Relaxed surfaces of Y2Ni4GaGe3 (P4mm)

Miller indices refer to the conventional cell with roughly a = 4.0 Å, c = 9.7 Å. A slab's termination, or an adsorbate's site, needn't be the most stable one. Unless it was free, the lattice is the bulk crystal's, which may come from another functional.

A (103) slab (5 Ga, 15 Ge, 20 Ni and 10 Y atoms), relaxed in r2SCAN+rVV10 with the first 14 atoms held:
50
Lattice="4.0236 0 0 0 15.5202 0 0 0 26.7047" pbc="T T F"
Ni 0 12.345 11.444
Ni 2.012 4.604 11.467
Ni 0 3.039 12.732
Ni 2.012 10.78 12.708
Ge 0 0.732 13.078
Ge 2.012 8.491 13.076
Y 0 6.13 13.355
Y 2.012 13.902 13.371
Ge 2.012 3.78 13.648
Ga 0 11.538 13.646
Ni 2.012 1.475 13.996
Ni 0 9.216 13.973
Ni 2.012 7.651 15.237
Ni 0 15.43 15.261
Ge 0 6.815 7.95
Ge 2.012 14.545 7.96
Ni 2.012 1.301 8.093
Ni 0 9.108 8.105
Ge 2.012 10.132 8.311
Ga 0 2.33 8.38
Y 0 12.387 8.444
Y 2.012 4.696 8.478
Ni 2.012 7.718 8.856
Ni 0 15.412 8.857
Ni 0 6.184 10.216
Ni 2.012 13.872 10.214
Ge 0 3.846 10.53
Ge 2.012 11.556 10.525
Y 2.012 1.53 10.825
Y 0 9.257 10.83
Ge 2.012 6.919 11.091
Ga 0 14.681 11.102
Ge 2.012 5.344 15.634
Ge 0 13.109 15.634
Y 0 2.982 15.875
Y 2.012 10.775 15.904
Ge 2.012 0.679 16.196
Ga 0 8.466 16.179
Ni 0 6.101 16.501
Ni 2.012 13.863 16.508
Ni 2.012 4.48 17.819
Ni 0 12.291 17.862
Y 2.012 7.621 18.221
Y 0 15.337 18.266
Ge 2.012 2.08 18.422
Ge 0 9.868 18.389
Ni 0 3.083 18.61
Ni 2.012 10.893 18.638
Ga 0 5.383 18.757
Ge 2.012 13.184 18.756

A (112) slab (5 Ga, 15 Ge, 20 Ni and 10 Y atoms), relaxed in r2SCAN+rVV10 with the first 14 atoms held:
50
Lattice="5.6902 0 0 0 11.2939 0 0 0 26.4008" pbc="T T F"
Ge 2.845 1.006 11.378
Ge 2.845 6.651 11.377
Ge 0 3.044 12.567
Ga 0 8.688 12.565
Ni 1.423 1.31 13.202
Ni 4.268 1.31 13.202
Y 2.845 4.123 13.196
Ni 1.423 6.931 13.187
Ni 4.268 6.931 13.187
Y 2.845 9.788 13.206
Ge 0 5.218 13.835
Ge 0 10.867 13.836
Ge 2.845 1.61 15.024
Ga 2.845 7.255 15.023
Ge 0 5.863 7.484
Ga 0 0.147 7.634
Y 2.845 6.981 8.337
Y 2.845 1.395 8.398
Ni 1.299 4.224 8.439
Ni 4.391 4.224 8.439
Ni 1.38 9.795 8.434
Ni 4.31 9.795 8.434
Ge 0 7.986 8.81
Ge 0 2.363 8.852
Ge 2.845 4.467 10.099
Ga 2.845 10.122 10.164
Ni 1.416 2.736 10.724
Ni 4.274 2.736 10.724
Ni 1.396 8.35 10.696
Ni 4.294 8.35 10.696
Y 0 5.571 10.766
Y 0 11.237 10.79
Y 0 2.672 15.625
Y 0 8.324 15.618
Ni 1.407 5.511 15.668
Ni 4.284 5.511 15.668
Ni 1.414 11.175 15.681
Ni 4.276 11.175 15.681
Ge 2.845 3.792 16.274
Ge 2.845 9.436 16.292
Ge 0 0.276 17.548
Ga 0 5.895 17.556
Ni 1.304 3.995 17.928
Ni 4.386 3.995 17.928
Ni 1.291 9.694 17.937
Ni 4.399 9.694 17.937
Y 2.845 1.249 18.045
Y 2.845 6.91 18.051
Ge 0 8.03 18.847
Ge 0 2.385 18.914

A (101) slab (3 Ga, 9 Ge, 12 Ni and 6 Y atoms), relaxed in r2SCAN+rVV10 with the first 12 atoms held:
30
Lattice="4.0236 0 0 0 10.5529 0 0 0 26.4513" pbc="T T F"
Y 2.012 2.223 11.37
Y 0 7.481 11.362
Ni 0 4.47 12.296
Ni 2.012 9.718 12.285
Ga 0 0.28 12.744
Ge 2.012 5.559 12.745
Ge 0 2.611 13.706
Ge 2.012 7.885 13.705
Ni 0 8.951 14.145
Ni 2.012 3.703 14.156
Y 2.012 0.689 15.089
Y 0 5.947 15.082
Y 2.012 4.055 7.937
Ga 0 1.848 8.661
Ge 2.012 7.079 8.779
Ni 0 5.981 8.857
Ni 2.012 0.838 9.008
Ge 2.012 9.336 9.959
Ge 0 4.051 10.062
Ni 2.012 5.297 10.415
Ni 0 10.508 10.366
Ni 0 2.93 16.027
Ni 2.012 8.129 16.064
Ge 2.012 4.15 16.389
Ga 0 9.388 16.509
Ni 0 7.269 17.403
Ge 0 1.147 17.633
Ni 2.012 2.216 17.588
Ge 2.012 6.339 17.871
Y 0 4.219 18.508

A (001) slab (2 Ga, 6 Ge, 8 Ni and 4 Y atoms), relaxed in r2SCAN+rVV10 with the first 10 atoms held:
20
Lattice="4.0236 0 0 0 4.0236 0 0 0 33.5391" pbc="T T F"
Y 0 0 12.508
Ge 2.012 2.012 13.775
Ni 2.012 0 14.928
Ni 0 2.012 14.928
Ga 0 0 16.133
Y 2.012 2.012 17.406
Ge 0 0 18.655
Ni 2.012 0 19.836
Ni 0 2.012 19.836
Ge 2.012 2.012 21.014
Y 2.012 2.012 8.034
Ge 0 0 8.771
Ni 2.012 0 10.075
Ni 0 2.012 10.075
Ge 2.012 2.012 11.293
Y 0 0 22.218
Ge 2.012 2.012 23.523
Ni 2.012 0 24.665
Ni 0 2.012 24.665
Ga 0 0 25.857

A (203) slab (7 Ga, 21 Ge, 28 Ni and 14 Y atoms), relaxed in r2SCAN+rVV10 with the first 29 atoms held:
70
Lattice="4.0236 0 0 0 22.9434 0 0 0 28.5548" pbc="T T F"
Y 0 6.176 11.917
Ga 0 21.79 12.113
Ni 0 3.054 12.35
Ni 2.012 14.525 12.35
Ge 2.012 18.726 12.583
Y 2.012 11.4 12.783
Ge 2.012 4.055 12.97
Ni 2.012 8.234 13.19
Ni 0 19.706 13.19
Ge 0 0.99 13.44
Y 0 16.59 13.628
Ga 0 9.259 13.824
Ni 2.012 1.995 14.061
Ni 0 13.467 14.061
Ge 2.012 6.195 14.294
Y 2.012 21.813 14.493
Ge 2.012 14.468 14.681
Ni 0 7.176 14.901
Ni 2.012 18.648 14.901
Ge 0 11.404 15.151
Y 0 4.06 15.338
Ga 0 19.673 15.535
Ni 0 0.937 15.772
Ni 2.012 12.408 15.772
Ge 2.012 16.609 16.005
Y 2.012 9.283 16.204
Ge 2.012 1.938 16.392
Ni 2.012 6.118 16.612
Ni 0 17.589 16.612
Y 2.012 3.299 7.99
Ga 0 0.982 8.382
Ni 2.012 22.84 8.527
Ge 2.012 20.645 9.144
Ni 0 5.063 9.206
Ge 2.012 6.166 9.306
Y 2.012 13.722 9.693
Ni 0 21.775 9.717
Ge 0 2.96 10.076
Ga 0 11.441 10.073
Ni 2.012 10.396 10.226
Y 0 18.777 10.334
Ni 2.012 4.14 10.629
Ge 2.012 8.215 10.824
Ni 0 15.528 10.906
Ge 2.012 16.609 10.956
Y 2.012 0.955 11.078
Ni 0 9.304 11.43
Ni 2.012 20.783 11.481
Ge 0 13.41 11.772
Ge 0 21.815 16.871
Y 0 14.482 16.996
Ga 0 7.268 17.302
Ni 0 11.349 17.492
Ni 2.012 22.807 17.482
Ni 0 5.04 17.813
Y 2.012 19.671 17.93
Ge 2.012 4.054 18.012
Ge 2.012 12.501 18.041
Ni 2.012 16.46 18.361
Y 0 1.934 18.619
Ge 0 9.341 18.805
Ni 2.012 10.397 18.912
Ga 0 17.631 18.992
Ni 0 21.929 19.21
Ni 0 15.398 19.523
Ge 2.012 0.101 19.818
Ge 2.012 14.415 19.852
Y 0 12.238 20.142
Ge 0 19.808 20.296
Ni 2.012 20.847 20.419

A (102) slab (4 Ga, 12 Ge, 16 Ni and 8 Y atoms), relaxed in r2SCAN+rVV10 with the first 13 atoms held:
40
Lattice="4.0236 0 0 0 12.6464 0 0 0 27.7348" pbc="T T F"
Ni 0 4.37 12.325
Y 0 7.523 12.318
Ni 0 10.67 12.306
Ge 0 2.179 13.125
Ge 2.012 5.279 13.074
Ni 2.012 3.09 13.877
Ni 2.012 9.39 13.858
Y 2.012 12.581 13.882
Ga 0 10.32 14.625
Ge 2.012 7.22 14.676
Ni 0 1.81 15.429
Y 0 4.963 15.422
Ni 0 8.11 15.41
Y 2.012 5.215 8.038
Ni 2.012 1.806 8.09
Ga 0 2.888 8.135
Ge 2.012 12.195 8.439
Ni 0 0.584 9.132
Y 0 10.164 9.346
Ni 0 6.862 9.454
Ge 2.012 7.937 9.625
Ge 0 4.655 10.061
Y 2.012 2.492 10.764
Ni 2.012 5.744 10.761
Ni 2.012 11.955 10.772
Ga 0 0.242 11.493
Ge 2.012 9.755 11.557
Ge 2.012 2.769 16.181
Ge 0 12.269 16.238
Ni 2.012 0.547 16.953
Ni 2.012 6.809 16.982
Y 2.012 10.026 17.007
Ga 0 7.878 17.771
Ni 0 5.605 18.022
Ge 2.012 4.6 18.082
Y 0 2.426 18.384
Ni 0 12.076 18.571
Ge 2.012 0.449 19.305
Ge 0 9.834 19.377
Ni 2.012 10.845 19.64

A (302) slab (8 Ga, 24 Ge, 32 Ni and 16 Y atoms), relaxed in r2SCAN+rVV10 with the first 32 atoms held:
80
Lattice="4.0236 0 0 0 30.3534 0 0 0 26.2972" pbc="T T F"
Ge 2.012 7.664 11.203
Ge 0 15.33 11.224
Ni 2.012 1.263 11.53
Ni 2.012 16.469 11.538
Y 2.012 24.065 11.54
Ga 0 2.425 11.849
Ge 2.012 10.091 11.87
Ni 0 11.203 12.176
Y 0 18.81 12.181
Ni 0 26.409 12.184
Ge 0 4.856 12.518
Ge 2.012 27.544 12.496
Ni 2.012 5.996 12.831
Y 2.012 13.592 12.833
Ni 2.012 21.143 12.823
Ga 0 22.305 13.142
Ge 2.012 29.971 13.164
Ni 0 0.73 13.469
Y 0 8.336 13.474
Ni 0 15.936 13.477
Ge 2.012 17.071 13.79
Ge 0 24.737 13.811
Y 2.012 3.119 14.126
Ni 2.012 10.67 14.116
Ni 2.012 25.876 14.124
Ga 0 11.832 14.436
Ge 2.012 19.498 14.457
Ni 0 5.462 14.771
Ni 0 20.61 14.763
Y 0 28.216 14.768
Ge 2.012 6.598 15.083
Ge 0 14.263 15.104
Ga 0 3.658 7.927
Y 2.012 25.448 7.903
Ni 2.012 2.569 8.222
Ge 0 6.238 8.431
Ge 2.012 28.543 8.36
Ni 0 27.467 8.575
Ga 0 23.352 8.899
Ni 2.012 7.08 9.057
Y 2.012 14.958 9.164
Ge 2.012 0.566 9.268
Ni 2.012 22.398 9.366
Ni 0 1.78 9.588
Y 0 9.436 9.7
Ge 2.012 18.098 9.683
Ni 0 17.044 9.793
Ge 0 25.71 10.018
Y 2.012 4.343 10.223
Ga 0 12.849 10.222
Ni 2.012 26.989 10.214
Ni 2.012 11.777 10.393
Ge 2.012 20.481 10.566
Ni 0 6.542 10.825
Ni 0 21.696 10.829
Y 0 29.276 10.864
Ni 2.012 0.138 15.472
Ni 2.012 15.399 15.487
Y 2.012 23.007 15.452
Ga 0 1.444 15.757
Ni 0 10.072 15.854
Y 0 17.63 16.091
Ni 0 25.338 16.077
Ge 2.012 9.094 16.188
Ge 2.012 26.594 16.287
Ni 2.012 4.883 16.512
Ge 0 3.852 16.604
Y 2.012 12.506 16.578
Ni 2.012 20.037 16.712
Ni 0 29.809 16.906
Y 0 7.072 17.122
Ga 0 21.324 17.056
Ni 0 14.917 17.234
Ge 2.012 28.95 17.493
Ni 2.012 24.828 17.722
Ge 2.012 15.76 17.873
Ge 0 23.775 17.898
Ni 0 19.324 18.199
Ge 2.012 18.315 18.397
Y 0 26.928 18.386

A (301) slab (8 Ga, 24 Ge, 32 Ni and 16 Y atoms), relaxed in r2SCAN+rVV10 with the first 30 atoms held:
80
Lattice="4.0236 0 0 0 29.5426 0 0 0 25.9269" pbc="T T F"
Ge 2.012 0.429 11.142
Ge 0 15.203 11.142
Ni 0 1.572 11.299
Ni 2.012 16.373 11.303
Y 2.012 4.026 11.636
Y 0 18.778 11.633
Ni 0 6.434 11.967
Ni 2.012 21.175 11.963
Ge 2.012 7.601 12.127
Ga 0 22.369 12.127
Ge 2.012 10.094 12.47
Ge 0 24.867 12.471
Ni 0 11.237 12.627
Ni 2.012 26.038 12.631
Y 2.012 13.691 12.965
Y 0 28.443 12.962
Ni 2.012 1.298 13.292
Ni 0 16.099 13.296
Ga 0 2.492 13.456
Ge 2.012 17.266 13.456
Ge 0 4.99 13.799
Ge 2.012 19.759 13.799
Ni 2.012 6.16 13.96
Ni 0 20.901 13.956
Y 0 8.565 14.291
Y 2.012 23.356 14.293
Ni 2.012 10.963 14.62
Ni 0 25.764 14.625
Ga 0 12.157 14.785
Ge 2.012 26.931 14.785
Y 2.012 4.924 7.828
Ge 2.012 8.12 7.929
Ga 0 23.097 8.099
Ni 0 7.038 8.248
Ge 2.012 10.77 8.287
Ge 0 25.733 8.277
Ni 2.012 22.046 8.532
Ni 0 11.696 8.838
Ni 2.012 26.67 8.816
Ga 0 2.923 9.088
Y 2.012 14.18 9.099
Y 0 29.022 9.073
Ge 2.012 17.673 9.243
Ni 2.012 1.903 9.463
Ni 0 16.671 9.48
Ge 2.012 20.183 9.818
Ge 0 5.447 9.891
Ni 2.012 6.757 9.932
Ni 0 21.434 9.974
Y 0 9.143 10.236
Y 2.012 24.077 10.264
Ni 2.012 11.493 10.572
Ni 0 26.338 10.604
Ga 0 12.729 10.875
Ge 2.012 27.519 10.888
Ge 0 14.603 15.043
Ge 2.012 29.401 15.055
Ni 0 1.045 15.315
Ni 2.012 15.805 15.317
Y 2.012 3.422 15.747
Y 0 18.101 15.659
Ni 0 5.858 15.985
Ge 2.012 7.137 16.022
Ni 2.012 20.585 15.957
Ga 0 21.91 16.132
Ni 0 10.605 16.426
Ni 2.012 25.461 16.449
Ge 0 24.45 16.653
Y 2.012 13.143 16.832
Ge 2.012 9.688 16.877
Y 0 27.98 16.863
Ni 2.012 0.79 17.087
Ni 0 15.519 17.088
Ni 0 20.059 17.51
Ge 2.012 16.461 17.628
Ga 0 1.788 17.668
Ni 2.012 5.582 17.687
Ge 2.012 19.074 17.837
Ge 0 4.517 17.981
Y 0 7.769 18.054

A (101) slab (3 Ga, 9 Ge, 12 Ni and 6 Y atoms), relaxed in r2SCAN+rVV10 with the first 10 atoms held:
30
Lattice="4.0236 0 0 0 10.5529 0 0 0 25.5437" pbc="T T F"
Ni 2.012 0.7 11.37
Ni 0 6.004 11.381
Ga 0 1.814 11.829
Ge 2.012 7.093 11.83
Ge 0 4.145 12.791
Ge 2.012 9.419 12.79
Ni 2.012 5.237 13.241
Ni 0 10.486 13.229
Y 2.012 2.223 14.174
Y 0 7.481 14.167
Ge 2.012 8.6 7.944
Ga 0 3.329 8.001
Ni 2.012 2.275 8.146
Ni 0 7.598 8.066
Ge 2.012 0.251 9.087
Ge 0 5.603 9.101
Ni 0 1.397 9.52
Ni 2.012 6.764 9.498
Y 2.012 3.774 10.425
Y 0 9.002 10.441
Ni 0 4.381 15.155
Ni 2.012 9.65 15.152
Ga 0 0.355 15.487
Ge 2.012 5.601 15.495
Ni 2.012 3.664 16.735
Ni 0 8.929 16.712
Ge 0 2.582 16.943
Ge 2.012 7.869 16.935
Y 2.012 0.45 17.598
Y 0 5.737 17.591

A (203) slab (7 Ga, 21 Ge, 28 Ni and 14 Y atoms), relaxed in r2SCAN+rVV10 with the first 26 atoms held:
70
Lattice="4.0236 0 0 0 22.9434 0 0 0 27.276" pbc="T T F"
Y 2.012 11.4 11.504
Ge 2.012 4.055 11.691
Ni 2.012 8.234 11.911
Ni 0 19.706 11.911
Ge 0 0.99 12.161
Y 0 16.59 12.349
Ga 0 9.259 12.545
Ni 2.012 1.995 12.783
Ni 0 13.467 12.783
Ge 2.012 6.195 13.015
Y 2.012 21.813 13.215
Ge 2.012 14.468 13.402
Ni 0 7.176 13.622
Ni 2.012 18.648 13.622
Ge 0 11.404 13.872
Y 0 4.06 14.06
Ga 0 19.673 14.256
Ni 0 0.937 14.493
Ni 2.012 12.408 14.493
Ge 2.012 16.609 14.726
Y 2.012 9.283 14.926
Ge 2.012 1.938 15.113
Ni 2.012 6.118 15.333
Ni 0 17.589 15.333
Ge 0 21.817 15.583
Y 0 14.473 15.771
Ge 2.012 20.925 7.859
Ni 0 5.012 8.154
Ge 2.012 6.056 8.228
Y 2.012 13.733 8.417
Ni 0 21.631 8.626
Ge 0 2.803 8.73
Ga 0 11.47 8.826
Ni 2.012 10.41 8.946
Y 0 18.862 9.029
Ni 2.012 3.925 9.346
Ge 2.012 8.231 9.578
Ni 0 15.579 9.602
Ge 2.012 16.657 9.605
Y 2.012 0.88 9.77
Ni 0 9.325 10.152
Ni 2.012 20.78 10.222
Ge 0 13.469 10.502
Y 0 6.191 10.637
Ga 0 21.796 10.915
Ni 2.012 14.64 11.044
Ni 0 3.056 11.056
Ge 2.012 18.702 11.292
Ga 0 7.189 15.97
Ni 0 11.24 16.24
Ni 2.012 22.826 16.238
Ge 2.012 4.08 16.381
Y 2.012 19.665 16.637
Ge 2.012 12.41 16.766
Ni 0 5.072 17.058
Ni 2.012 16.449 17.089
Y 0 2.056 17.477
Ge 0 9.21 17.711
Ni 2.012 10.291 17.654
Ga 0 17.619 17.715
Ni 0 21.991 17.919
Y 2.012 7.002 18.205
Ni 0 15.383 18.276
Ge 2.012 14.372 18.542
Ge 2.012 0.166 18.563
Ni 2.012 4.262 18.638
Y 0 12.19 18.857
Ge 0 19.85 18.979
Ni 2.012 20.895 19.098
Ga 0 4.819 19.503

A (201) slab (6 Ga, 18 Ge, 24 Ni and 12 Y atoms), relaxed in r2SCAN+rVV10 with the first 24 atoms held:
60
Lattice="4.0236 0 0 0 19.9221 0 0 0 28.1031" pbc="T T F"
Ge 0 14.759 11.843
Ni 0 5.955 12.082
Ni 2.012 15.916 12.082
Ge 2.012 7.108 12.319
Y 0 18.293 12.572
Ge 2.012 9.573 12.828
Ni 2.012 0.741 13.061
Ni 0 10.702 13.061
Ga 0 1.922 13.304
Y 2.012 13.129 13.561
Ge 0 4.391 13.813
Ni 2.012 5.548 14.052
Ni 0 15.509 14.052
Ge 2.012 16.663 14.29
Y 0 7.926 14.542
Ge 2.012 19.128 14.798
Ni 0 0.335 15.031
Ni 2.012 10.296 15.031
Ga 0 11.476 15.274
Y 2.012 2.761 15.531
Ge 0 13.946 15.784
Ni 0 5.142 16.022
Ni 2.012 15.103 16.022
Ge 2.012 6.295 16.26
Y 2.012 4.804 7.858
Ge 2.012 7.98 8.15
Ni 0 6.881 8.385
Ge 2.012 10.591 8.689
Ga 0 2.755 9.038
Ni 0 11.464 9.303
Ni 2.012 1.798 9.522
Y 2.012 13.866 9.734
Ge 0 5.201 9.938
Ni 2.012 6.497 10.058
Ge 2.012 17.381 10.138
Ni 0 16.363 10.309
Y 0 8.798 10.544
Ge 2.012 19.873 10.848
Ni 0 1.18 11.031
Ni 2.012 11.103 11.032
Ga 0 12.31 11.418
Y 2.012 3.598 11.578
Y 0 17.442 16.466
Ge 2.012 8.743 16.689
Ni 0 9.905 17.042
Ni 2.012 19.791 17.061
Ga 0 1.193 17.268
Y 2.012 12.244 17.603
Ni 2.012 4.712 17.819
Ge 0 3.693 17.944
Ni 0 14.625 18.023
Ge 2.012 15.911 18.141
Y 0 7.207 18.393
Ni 0 19.175 18.51
Ni 2.012 9.531 18.784
Ge 2.012 18.352 19.153
Ga 0 10.484 19.439
Ni 2.012 14.239 19.696
Ge 0 13.162 19.929
Y 0 16.402 20.201

A (104) slab (5 Ga, 15 Ge, 20 Ni and 10 Y atoms), relaxed in r2SCAN+rVV10 with the first 15 atoms held:
50
Lattice="4.0236 0 0 0 18.8202 0 0 0 25.7025" pbc="T T F"
Ni 0 4.589 11.795
Ga 0 6.934 11.783
Y 2.012 9.314 11.829
Ni 0 14.015 11.821
Ge 0 11.682 11.854
Ni 2.012 2.869 12.838
Ge 2.012 14.625 12.828
Ge 2.012 0.551 12.895
Ni 2.012 12.295 12.864
Y 0 16.994 12.854
Ni 0 1.148 13.881
Ga 0 3.493 13.869
Y 2.012 5.873 13.914
Ge 0 8.241 13.94
Ni 0 10.574 13.907
Ge 0 18.488 7.794
Y 2.012 16.411 8.018
Ni 0 1.95 8.06
Ge 2.012 2.919 8.366
Ni 2.012 0.516 8.634
Ge 2.012 7.265 8.633
Y 0 5.086 8.841
Ni 2.012 9.494 9.093
Ga 0 10.454 9.54
Ge 0 14.921 9.594
Ni 0 7.99 9.662
Y 2.012 12.765 9.925
Ni 0 17.248 9.903
Ge 2.012 18.081 10.707
Y 0 1.598 10.762
Ge 2.012 3.954 10.781
Ni 2.012 6.294 10.776
Ni 2.012 15.682 10.75
Ni 2.012 8.833 14.932
Ge 2.012 11.19 14.939
Y 0 13.507 14.894
Ge 2.012 15.905 14.988
Ni 2.012 18.244 14.959
Y 2.012 2.437 15.796
Ni 0 16.577 15.875
Ga 0 0.086 16.014
Ni 0 7.107 16.04
Ge 0 4.624 16.263
Ni 2.012 5.611 16.627
Y 0 10.073 16.878
Ni 2.012 14.695 16.982
Ge 2.012 7.863 17.06
Ge 2.012 12.279 17.35
Ni 0 13.261 17.629
Ga 0 15.542 17.932

A (001) slab (2 Ga, 6 Ge, 8 Ni and 4 Y atoms), relaxed in r2SCAN+rVV10 with the first 10 atoms held:
20
Lattice="4.0236 0 0 0 4.0236 0 0 0 33.5446" pbc="T T F"
Ge 0 0 12.53
Ni 2.012 0 13.711
Ni 0 2.012 13.711
Ge 2.012 2.012 14.889
Y 0 0 16.139
Ge 2.012 2.012 17.406
Ni 2.012 0 18.559
Ni 0 2.012 18.559
Ga 0 0 19.764
Y 2.012 2.012 21.037
Ge 2.012 2.012 7.741
Ni 2.012 0 8.823
Ni 0 2.012 8.823
Ga 0 0 10.011
Y 2.012 2.012 11.349
Ge 0 0 22.245
Ni 2.012 0 23.467
Ni 0 2.012 23.467
Ge 2.012 2.012 24.768
Y 0 0 25.501

A (301) slab (8 Ga, 24 Ge, 32 Ni and 16 Y atoms), relaxed in r2SCAN+rVV10 with the first 32 atoms held:
80
Lattice="4.0236 0 0 0 29.5426 0 0 0 26.5939" pbc="T T F"
Y 2.012 14.239 11.309
Y 0 28.991 11.306
Ni 2.012 1.846 11.636
Ni 0 16.647 11.64
Ga 0 3.04 11.8
Ge 2.012 17.814 11.801
Ge 0 5.538 12.144
Ge 2.012 20.307 12.143
Ni 2.012 6.708 12.305
Ni 0 21.449 12.3
Y 0 9.113 12.635
Y 2.012 23.904 12.638
Ni 2.012 11.511 12.965
Ni 0 26.312 12.969
Ga 0 12.705 13.129
Ge 2.012 27.478 13.129
Ge 2.012 0.429 13.472
Ge 0 15.203 13.472
Ni 0 1.572 13.629
Ni 2.012 16.373 13.633
Y 2.012 4.026 13.967
Y 0 18.778 13.964
Ni 0 6.434 14.298
Ni 2.012 21.175 14.293
Ge 2.012 7.601 14.458
Ga 0 22.369 14.458
Ge 2.012 10.094 14.801
Ge 0 24.867 14.801
Ni 0 11.237 14.958
Ni 2.012 26.038 14.962
Y 2.012 13.691 15.295
Y 0 28.443 15.293
Ga 0 3.763 7.769
Ge 0 6.413 7.961
Ni 2.012 2.715 8.194
Ni 2.012 7.35 8.488
Y 0 9.718 8.754
Y 2.012 24.767 8.838
Ga 0 13.218 8.931
Ge 2.012 27.914 8.929
Ni 2.012 12.088 9.194
Ge 0 15.879 9.333
Ni 0 26.858 9.26
Ge 2.012 0.854 9.483
Ni 0 2.108 9.644
Ni 2.012 16.814 9.807
Y 2.012 4.744 9.934
Y 0 19.353 10.093
Ga 0 22.782 10.108
Ni 0 7.011 10.281
Ni 2.012 21.752 10.444
Ge 2.012 8.194 10.56
Ge 2.012 10.631 10.884
Ni 0 11.837 10.94
Ge 0 25.29 10.906
Ni 2.012 26.592 10.955
Ni 0 16.109 15.636
Ni 2.012 1.246 15.67
Ga 0 2.502 15.718
Ge 2.012 17.384 15.685
Ge 0 4.934 16.044
Ni 0 20.836 16.109
Ni 2.012 6.134 16.323
Y 2.012 23.329 16.477
Ge 2.012 19.914 16.56
Y 0 8.422 16.662
Ni 0 25.903 16.78
Ni 2.012 10.917 16.964
Ga 0 12.25 17.143
Ni 2.012 15.827 17.336
Ge 2.012 26.819 17.28
Ni 0 0.976 17.402
Ge 0 14.784 17.645
Y 0 17.997 17.726
Ge 2.012 29.485 17.654
Y 2.012 3.464 17.839
Ni 0 5.838 18.091
Ni 0 10.383 18.504
Ge 2.012 6.782 18.636
Ge 2.012 9.398 18.834

A (302) slab (8 Ga, 24 Ge, 32 Ni and 16 Y atoms), relaxed in r2SCAN+rVV10 with the first 32 atoms held:
80
Lattice="4.0236 0 0 0 30.3534 0 0 0 25.6244" pbc="T T F"
Ga 0 2.425 10.861
Ge 2.012 10.091 10.882
Ni 0 11.203 11.188
Y 0 18.81 11.193
Ni 0 26.409 11.196
Ge 0 4.856 11.53
Ge 2.012 27.544 11.508
Ni 2.012 5.996 11.843
Y 2.012 13.592 11.845
Ni 2.012 21.143 11.835
Ga 0 22.305 12.154
Ge 2.012 29.971 12.176
Ni 0 0.73 12.481
Y 0 8.336 12.486
Ni 0 15.936 12.489
Ge 2.012 17.071 12.802
Ge 0 24.737 12.823
Y 2.012 3.119 13.138
Ni 2.012 10.67 13.128
Ni 2.012 25.876 13.136
Ga 0 11.832 13.448
Ge 2.012 19.498 13.469
Ni 0 5.462 13.783
Ni 0 20.61 13.775
Y 0 28.216 13.78
Ge 2.012 6.598 14.095
Ge 0 14.263 14.116
Ni 2.012 0.196 14.421
Ni 2.012 15.402 14.429
Y 2.012 22.999 14.431
Ga 0 1.358 14.741
Ge 2.012 9.024 14.762
Ge 0 5.993 7.579
Ge 2.012 0.648 8.229
Ni 2.012 6.861 8.162
Y 2.012 14.921 8.194
Ga 0 23.465 8.23
Ni 2.012 22.383 8.508
Ge 2.012 18.023 8.685
Ni 0 1.53 8.764
Y 0 9.415 8.757
Ge 0 26.003 8.807
Ni 0 16.949 8.884
Y 2.012 4.192 9.215
Ga 0 12.797 9.174
Ni 2.012 11.734 9.376
Ni 2.012 26.882 9.379
Ge 2.012 20.404 9.582
Y 0 29.255 9.816
Ni 0 6.526 9.887
Ni 0 21.619 9.905
Ge 2.012 7.672 10.267
Ge 0 15.182 10.311
Ni 2.012 1.245 10.515
Ni 2.012 16.466 10.533
Y 2.012 24.186 10.508
Ni 0 10.169 15.11
Y 0 17.647 15.099
Ni 0 25.364 15.083
Ge 2.012 26.622 15.303
Ge 0 3.766 15.362
Ni 2.012 4.93 15.739
Ni 2.012 20.074 15.71
Y 2.012 12.567 15.797
Ga 0 21.362 16.064
Ni 0 14.959 16.233
Ni 0 29.994 16.198
Y 0 7.258 16.378
Ge 2.012 29.014 16.504
Ni 2.012 24.86 16.733
Y 2.012 2.038 16.849
Ni 2.012 9.959 16.813
Ge 2.012 15.825 16.829
Ge 0 23.797 16.908
Ni 0 19.362 17.196
Ge 2.012 18.357 17.395
Y 0 26.964 17.404
Ni 0 4.625 17.451
Ga 0 10.741 17.494
Ge 2.012 5.497 18.036

A (105) slab (6 Ga, 18 Ge, 24 Ni and 12 Y atoms), relaxed in r2SCAN+rVV10 with the first 26 atoms held:
60
Lattice="4.0236 0 0 0 22.3585 0 0 0 27.3223" pbc="T T F"
Ge 2.012 6.618 11.406
Ge 0 17.798 11.407
Ni 2.012 8.931 11.565
Ni 0 20.124 11.593
Ni 0 7.121 12.443
Ni 2.012 18.314 12.47
Ga 0 9.457 12.65
Ge 2.012 20.638 12.652
Y 0 0.635 12.899
Y 2.012 11.823 12.917
Ge 2.012 2.998 13.161
Ge 0 14.178 13.163
Ni 2.012 5.311 13.321
Ni 0 16.504 13.348
Ni 0 3.501 14.199
Ni 2.012 14.693 14.226
Ga 0 5.837 14.405
Ge 2.012 17.017 14.408
Y 2.012 8.202 14.672
Y 0 19.373 14.655
Ge 0 10.558 14.919
Ge 2.012 21.736 14.917
Ni 2.012 1.691 15.077
Ni 0 12.883 15.104
Ni 2.012 11.073 15.982
Ni 0 22.239 15.954
Y 2.012 0.537 8.022
Ge 0 2.623 7.969
Ni 0 4.858 8.485
Ni 2.012 3.366 8.924
Ge 2.012 5.789 8.902
Ge 2.012 10.114 9.536
Ge 0 21.296 9.476
Y 0 7.912 9.554
Y 2.012 19.186 9.749
Ni 0 1.233 9.964
Ni 2.012 12.283 10.218
Ni 0 10.734 10.638
Ga 0 13.221 10.729
Ni 2.012 21.918 10.695
Ge 2.012 1.937 10.878
Y 0 4.262 11.145
Y 2.012 15.508 11.381
Ga 0 2.211 16.198
Y 2.012 4.598 16.222
Ge 2.012 13.41 16.195
Y 0 15.724 16.37
Ge 2.012 18.09 16.689
Ni 2.012 20.413 16.832
Ge 0 6.733 16.892
Ni 0 9.227 16.905
Ni 2.012 7.683 17.35
Ni 0 18.673 17.643
Ga 0 20.982 17.915
Ge 2.012 9.884 17.99
Y 0 12.107 18.015
Ni 2.012 16.698 18.558
Ge 2.012 14.257 18.703
Ni 0 15.201 19.072
Ga 0 17.441 19.588
